Relaxed structures: Pm-3m KZnF3(100) on F-43m AlP(110)

4 cells of KZnF3(100) on 3 of AlP(110), with [011] along [001]; the film is strained by +1.6% and −4.2% in the plane and +1.3% along its normal. The learned potential PET-MAD placed the film on the substrate, for up to three pairs of terminations. DFT then relaxed up to 6 Å on each side of the interface, with the rest of the substrate held and the rest of the film rigid, and the same atoms of each slab alone.

The interface (30 Al, 60 F, 20 K, 30 P and 20 Zn atoms), relaxed in r2SCAN+rVV10:
160
Lattice="0 5.4636 0 -11.59 0 0 0 0 53.76" pbc="T T F"
P -7.732 1.223 7.364
P -3.868 1.223 7.364
P -0.005 1.223 7.364
Al -9.663 2.326 7.972
Al -5.799 2.326 7.972
Al -1.936 2.326 7.972
Al -7.728 0.003 9.386
Al -3.864 0.003 9.386
Al -0.001 0.003 9.386
P -9.66 4.099 9.481
P -5.797 4.099 9.481
P -1.934 4.099 9.481
P -7.727 1.342 11.379
P -3.863 1.342 11.379
P 0 1.342 11.379
Al -9.657 2.717 11.418
Al -5.794 2.717 11.418
Al -1.93 2.717 11.418
Al -7.727 0 13.326
Al -3.863 0 13.326
Al 0 0 13.326
P -9.658 4.098 13.326
P -5.795 4.098 13.326
P -1.932 4.098 13.326
P -7.727 1.366 15.258
P -3.863 1.366 15.258
P 0 1.366 15.258
Al -9.658 2.732 15.258
Al -5.795 2.732 15.258
Al -1.932 2.732 15.258
Al -7.727 0 17.189
Al -3.863 0 17.189
Al 0 0 17.189
P -9.658 4.098 17.189
P -5.795 4.098 17.189
P -1.932 4.098 17.189
P -7.727 1.366 19.121
P -3.863 1.366 19.121
P 0 1.366 19.121
Al -9.658 2.732 19.121
Al -5.795 2.732 19.121
Al -1.932 2.732 19.121
P -5.794 4.12 21.017
Al -7.749 5.45 21.037
Al -3.842 5.457 21.043
Al -0.003 0.013 21.064
P -9.674 4.083 21.088
P -1.921 4.083 21.085
Al -5.8 2.715 22.899
P -7.726 1.362 22.953
P -3.869 1.37 22.962
P -0.003 1.381 23.007
Al -9.638 2.731 23.054
Al -1.955 2.747 23.061
P -5.813 4.029 24.821
Al -7.651 0.005 24.866
Al -11.579 5.399 24.868
Al -3.959 5.459 24.867
P -9.588 4.112 25.013
P -1.995 4.142 25.006
F -11.444 1.034 26.186
F -7.337 1.039 26.228
F -4.327 1.024 26.212
Zn -5.807 2.642 26.632
Zn -9.207 3.384 27.149
Zn -2.336 3.378 27.151
F -4.239 3.155 27.756
F -7.331 3.115 27.922
F -1.354 4.805 28.135
Zn -11.488 0.702 28.16
F -1.429 2.038 28.165
F -10.025 2.108 28.334
F -9.952 4.814 28.336
K -8.355 0.81 29.816
K -2.903 0.77 29.947
K -5.473 3.518 30.032
F -0.026 0.74 30.145
F -5.682 0.778 30.074
K -0.16 3.472 30.077
F -2.866 3.52 30.205
Zn -5.721 0.775 32.049
F -9.997 2.132 31.981
F -7.222 2.174 31.977
F -10.027 4.847 32.019
F -7.252 4.867 31.962
Zn -11.516 0.766 32.114
Zn -2.827 3.505 32.133
F -4.307 2.139 32.209
F -1.334 2.149 32.213
Zn -8.633 3.506 32.207
F -4.332 4.852 32.214
F -1.352 4.867 32.229
F -11.523 0.772 34.158
K -8.625 0.772 34.158
F -5.728 0.772 34.158
K -2.83 0.772 34.158
K -11.523 3.504 34.158
F -8.625 3.504 34.158
K -5.728 3.504 34.158
F -2.83 3.504 34.158
Zn -11.523 0.772 36.201
Zn -5.728 0.772 36.201
F -10.074 2.138 36.201
F -7.177 2.138 36.201
F -4.279 2.138 36.201
F -1.382 2.138 36.201
Zn -8.625 3.504 36.201
Zn -2.83 3.504 36.201
F -10.074 4.87 36.201
F -7.177 4.87 36.201
F -4.279 4.87 36.201
F -1.382 4.87 36.201
F -11.523 0.772 38.244
K -8.625 0.772 38.244
F -5.728 0.772 38.244
K -2.83 0.772 38.244
K -11.523 3.504 38.244
F -8.625 3.504 38.244
K -5.728 3.504 38.244
F -2.83 3.504 38.244
Zn -11.523 0.772 40.288
Zn -5.728 0.772 40.288
F -10.074 2.138 40.288
F -7.177 2.138 40.288
F -4.279 2.138 40.288
F -1.382 2.138 40.288
Zn -8.625 3.504 40.288
Zn -2.83 3.504 40.288
F -10.074 4.87 40.288
F -7.177 4.87 40.288
F -4.279 4.87 40.288
F -1.382 4.87 40.288
F -11.523 0.773 42.324
K -8.627 0.771 42.296
F -5.728 0.773 42.324
K -2.832 0.771 42.296
K -11.525 3.503 42.296
F -8.626 3.504 42.324
K -5.73 3.503 42.296
F -2.831 3.504 42.324
F -10.075 2.138 44.334
F -7.176 2.139 44.335
F -4.28 2.138 44.334
F -1.381 2.139 44.335
F -10.074 4.871 44.335
F -7.177 4.87 44.334
F -4.279 4.871 44.335
F -1.382 4.87 44.334
Zn -11.525 0.772 44.376
Zn -5.73 0.772 44.376
Zn -8.627 3.504 44.376
Zn -2.832 3.504 44.376
K -8.625 0.775 46.243
K -2.83 0.775 46.243
K -11.523 3.507 46.243
K -5.728 3.507 46.243
F -11.526 0.774 46.391
F -5.731 0.774 46.391
F -8.629 3.506 46.391
F -2.834 3.506 46.391

The strained slab of Pm-3m KZnF3(100) alone (60 F, 20 K and 20 Zn atoms), relaxed in r2SCAN+rVV10:
100
Lattice="0 5.4636 0 -11.59 0 0 0 0 32" pbc="T T F"
F -10.077 2.146 6.809
F -7.179 2.147 6.809
F -4.282 2.146 6.809
F -1.384 2.147 6.809
F -10.077 4.879 6.809
F -7.18 4.878 6.809
F -4.282 4.879 6.809
F -1.385 4.878 6.809
Zn -11.526 0.78 6.895
Zn -5.731 0.78 6.895
Zn -8.628 3.512 6.895
Zn -2.833 3.512 6.895
K -8.627 0.78 8.83
K -2.832 0.78 8.83
K -11.525 3.512 8.83
K -5.73 3.512 8.83
F -11.525 0.78 8.89
F -5.73 0.78 8.89
F -8.628 3.511 8.89
F -2.833 3.511 8.89
Zn -11.525 0.779 10.926
Zn -5.73 0.779 10.926
F -10.076 2.145 10.913
F -7.179 2.145 10.913
F -4.281 2.145 10.913
F -1.384 2.145 10.913
Zn -8.627 3.511 10.926
Zn -2.832 3.511 10.926
F -10.076 4.877 10.913
F -7.178 4.876 10.913
F -4.281 4.877 10.913
F -1.384 4.876 10.913
F -11.524 0.778 12.953
K -8.627 0.778 12.953
F -5.729 0.778 12.953
K -2.832 0.778 12.953
K -11.524 3.51 12.953
F -8.627 3.51 12.953
K -5.729 3.51 12.953
F -2.832 3.51 12.953
Zn -11.524 0.778 14.997
Zn -5.729 0.778 14.997
F -10.075 2.144 14.997
F -7.178 2.144 14.997
F -4.28 2.144 14.997
F -1.383 2.144 14.997
Zn -8.627 3.51 14.997
Zn -2.832 3.51 14.997
F -10.075 4.876 14.997
F -7.178 4.876 14.997
F -4.28 4.876 14.997
F -1.383 4.876 14.997
F -11.524 0.778 17.04
K -8.627 0.778 17.04
F -5.729 0.778 17.04
K -2.832 0.778 17.04
K -11.524 3.51 17.04
F -8.627 3.51 17.04
K -5.729 3.51 17.04
F -2.832 3.51 17.04
Zn -11.524 0.778 19.084
Zn -5.729 0.778 19.084
F -10.075 2.144 19.084
F -7.178 2.144 19.084
F -4.28 2.144 19.084
F -1.383 2.144 19.084
Zn -8.627 3.51 19.084
Zn -2.832 3.51 19.084
F -10.075 4.876 19.084
F -7.178 4.876 19.084
F -4.28 4.876 19.084
F -1.383 4.876 19.084
F -11.524 0.779 21.119
K -8.628 0.777 21.092
F -5.729 0.779 21.119
K -2.833 0.777 21.092
K -11.526 3.509 21.092
F -8.627 3.51 21.119
K -5.731 3.509 21.092
F -2.832 3.51 21.119
F -10.076 2.144 23.13
F -7.177 2.145 23.13
F -4.281 2.144 23.13
F -1.382 2.145 23.13
F -10.075 4.877 23.13
F -7.178 4.876 23.13
F -4.28 4.877 23.13
F -1.383 4.876 23.13
Zn -11.526 0.778 23.172
Zn -5.731 0.778 23.172
Zn -8.628 3.51 23.172
Zn -2.833 3.51 23.172
K -8.626 0.781 25.039
K -2.831 0.781 25.039
K -11.524 3.513 25.039
K -5.729 3.513 25.039
F -11.527 0.78 25.186
F -5.732 0.78 25.186
F -8.63 3.512 25.186
F -2.835 3.512 25.186

The interface (30 Al, 60 F, 20 K, 30 P and 20 Zn atoms), relaxed in r2SCAN+rVV10:
160
Lattice="0 5.4636 0 -11.59 0 0 0 0 53.76" pbc="T T F"
P -7.732 1.223 7.353
P -3.868 1.223 7.353
P -0.005 1.223 7.353
Al -9.663 2.326 7.96
Al -5.799 2.326 7.96
Al -1.936 2.326 7.96
Al -7.728 0.003 9.375
Al -3.864 0.003 9.375
Al -0.001 0.003 9.375
P -9.66 4.099 9.47
P -5.797 4.099 9.47
P -1.934 4.099 9.47
P -7.727 1.342 11.368
P -3.863 1.342 11.368
P 0 1.342 11.368
Al -9.657 2.717 11.407
Al -5.794 2.717 11.407
Al -1.93 2.717 11.407
Al -7.727 0 13.315
Al -3.863 0 13.315
Al 0 0 13.315
P -9.658 4.098 13.315
P -5.795 4.098 13.315
P -1.932 4.098 13.315
P -7.727 1.366 15.246
P -3.863 1.366 15.246
P 0 1.366 15.246
Al -9.658 2.732 15.246
Al -5.795 2.732 15.246
Al -1.932 2.732 15.246
Al -7.727 0 17.178
Al -3.863 0 17.178
Al 0 0 17.178
P -9.658 4.098 17.178
P -5.795 4.098 17.178
P -1.932 4.098 17.178
P -7.727 1.366 19.11
P -3.863 1.366 19.11
P 0 1.366 19.11
Al -9.658 2.732 19.11
Al -5.795 2.732 19.11
Al -1.932 2.732 19.11
Al -7.72 5.445 21.011
Al -0.011 5.445 21.011
Al -3.865 0.008 21.064
P -9.661 4.078 21.058
P -5.789 4.076 21.064
P -1.942 4.076 21.066
P -7.711 1.382 22.939
P -0.025 1.383 22.938
P -3.867 1.341 23.036
Al -9.663 2.711 23.017
Al -5.758 2.746 23.055
Al -1.978 2.748 23.059
Al -7.712 5.05 24.398
Al -0.025 5.051 24.395
Al -3.872 5.322 24.896
P -9.665 3.975 25.022
P -5.807 3.966 25.063
P -1.931 3.973 25.067
F -3.88 0.607 26.465
K -3.824 2.732 27.81
K -6.901 5.341 28.029
K -0.706 5.331 28.028
K -9.602 2.641 28.079
F -6.858 2.569 28.088
F -0.757 2.565 28.081
F -9.599 5.412 28.138
F -2.425 1.244 29.915
F -5.185 1.255 29.922
F -5.205 4.036 29.862
F -2.425 4.024 29.857
Zn -6.696 2.621 30.012
Zn -0.925 2.619 30.006
Zn -9.604 5.365 30.094
F -8.131 1.248 30.231
F -11.074 1.252 30.228
F -11.078 4.001 30.173
F -8.138 3.997 30.178
Zn -3.809 5.366 30.16
K -9.607 2.625 32.091
F -6.563 2.639 32.071
K -3.81 2.621 32.093
F -1.058 2.638 32.068
F -9.607 5.342 32.142
F -3.809 5.342 32.118
K -6.75 5.357 32.107
K -0.87 5.357 32.105
F -11.054 1.259 34.134
F -8.157 1.259 34.134
F -5.259 1.259 34.134
F -2.362 1.259 34.134
Zn -6.708 2.625 34.134
Zn -0.913 2.625 34.134
F -11.054 3.991 34.134
F -8.157 3.991 34.134
F -5.259 3.991 34.134
F -2.362 3.991 34.134
Zn -9.605 5.357 34.134
Zn -3.81 5.357 34.134
K -9.605 2.625 36.177
F -6.708 2.625 36.177
K -3.81 2.625 36.177
F -0.913 2.625 36.177
F -9.605 5.357 36.177
K -6.708 5.357 36.177
F -3.81 5.357 36.177
K -0.913 5.357 36.177
F -11.054 1.259 38.221
F -8.157 1.259 38.221
F -5.259 1.259 38.221
F -2.362 1.259 38.221
Zn -6.708 2.625 38.221
Zn -0.913 2.625 38.221
F -11.054 3.991 38.221
F -8.157 3.991 38.221
F -5.259 3.991 38.221
F -2.362 3.991 38.221
Zn -9.605 5.357 38.221
Zn -3.81 5.357 38.221
K -9.605 2.625 40.264
F -6.708 2.625 40.264
K -3.81 2.625 40.264
F -0.913 2.625 40.264
F -9.605 5.357 40.264
K -6.708 5.357 40.264
F -3.81 5.357 40.264
K -0.913 5.357 40.264
F -11.055 1.26 42.299
F -8.157 1.259 42.3
F -5.26 1.26 42.299
F -2.362 1.259 42.3
Zn -6.71 2.625 42.294
Zn -0.915 2.625 42.294
F -11.054 3.991 42.3
F -8.158 3.992 42.299
F -5.259 3.991 42.3
F -2.363 3.992 42.299
Zn -9.607 5.357 42.294
Zn -3.812 5.357 42.294
F -6.71 2.626 44.328
F -0.914 2.626 44.328
F -9.607 5.357 44.328
F -3.812 5.357 44.328
K -9.609 2.626 44.389
K -3.814 2.626 44.389
K -6.712 5.358 44.389
K -0.916 5.358 44.389
Zn -6.71 2.627 46.33
Zn -0.915 2.627 46.33
Zn -9.608 5.359 46.33
Zn -3.813 5.359 46.33
F -11.057 1.262 46.405
F -8.16 1.263 46.404
F -5.262 1.262 46.405
F -2.365 1.263 46.404
F -11.057 3.995 46.404
F -8.16 3.994 46.405
F -5.262 3.995 46.404
F -2.365 3.994 46.405

The strained slab of Pm-3m KZnF3(100) alone (60 F, 20 K and 20 Zn atoms), relaxed in r2SCAN+rVV10:
100
Lattice="0 5.4636 0 -11.59 0 0 0 0 32" pbc="T T F"
F -6.716 2.622 6.814
F -0.92 2.622 6.814
F -9.613 5.353 6.814
F -3.818 5.353 6.814
K -9.611 2.622 6.961
K -3.816 2.622 6.961
K -6.714 5.354 6.961
K -0.919 5.354 6.961
Zn -6.715 2.62 8.828
Zn -0.92 2.62 8.828
Zn -9.612 5.352 8.828
Zn -3.817 5.352 8.828
F -11.06 1.255 8.868
F -8.161 1.254 8.868
F -5.265 1.255 8.868
F -2.366 1.254 8.868
F -11.059 3.986 8.868
F -8.163 3.987 8.868
F -5.264 3.986 8.868
F -2.368 3.987 8.868
K -9.61 2.62 10.906
F -6.713 2.62 10.879
K -3.815 2.62 10.906
F -0.918 2.62 10.879
F -9.611 5.352 10.879
K -6.713 5.352 10.906
F -3.816 5.352 10.879
K -0.918 5.352 10.906
F -11.059 1.254 12.915
F -8.162 1.254 12.915
F -5.264 1.254 12.915
F -2.367 1.254 12.915
Zn -6.713 2.62 12.915
Zn -0.918 2.62 12.915
F -11.059 3.986 12.915
F -8.162 3.986 12.915
F -5.264 3.986 12.915
F -2.367 3.986 12.915
Zn -9.61 5.351 12.915
Zn -3.815 5.351 12.915
K -9.61 2.62 14.959
F -6.713 2.62 14.959
K -3.815 2.62 14.959
F -0.918 2.62 14.959
F -9.61 5.351 14.959
K -6.713 5.351 14.959
F -3.815 5.351 14.959
K -0.918 5.351 14.959
F -11.059 1.254 17.002
F -8.162 1.254 17.002
F -5.264 1.254 17.002
F -2.367 1.254 17.002
Zn -6.713 2.62 17.002
Zn -0.918 2.62 17.002
F -11.059 3.986 17.002
F -8.162 3.986 17.002
F -5.264 3.986 17.002
F -2.367 3.986 17.002
Zn -9.61 5.351 17.002
Zn -3.815 5.351 17.002
K -9.61 2.62 19.046
F -6.713 2.62 19.046
K -3.815 2.62 19.046
F -0.918 2.62 19.046
F -9.61 5.351 19.046
K -6.713 5.351 19.046
F -3.815 5.351 19.046
K -0.918 5.351 19.046
F -11.06 1.255 21.081
F -8.162 1.254 21.081
F -5.265 1.255 21.081
F -2.367 1.254 21.081
Zn -6.714 2.62 21.075
Zn -0.919 2.62 21.075
F -11.059 3.986 21.081
F -8.163 3.987 21.081
F -5.264 3.986 21.081
F -2.368 3.987 21.081
Zn -9.612 5.352 21.075
Zn -3.817 5.352 21.075
F -6.714 2.621 23.11
F -0.919 2.621 23.11
F -9.612 5.352 23.11
F -3.817 5.352 23.11
K -9.614 2.621 23.171
K -3.819 2.621 23.171
K -6.716 5.353 23.171
K -0.921 5.353 23.171
Zn -6.715 2.622 25.112
Zn -0.92 2.622 25.112
Zn -9.613 5.354 25.112
Zn -3.818 5.354 25.112
F -11.062 1.257 25.186
F -8.165 1.258 25.186
F -5.267 1.257 25.186
F -2.369 1.258 25.186
F -11.062 3.99 25.186
F -8.164 3.989 25.186
F -5.267 3.99 25.186
F -2.369 3.989 25.186
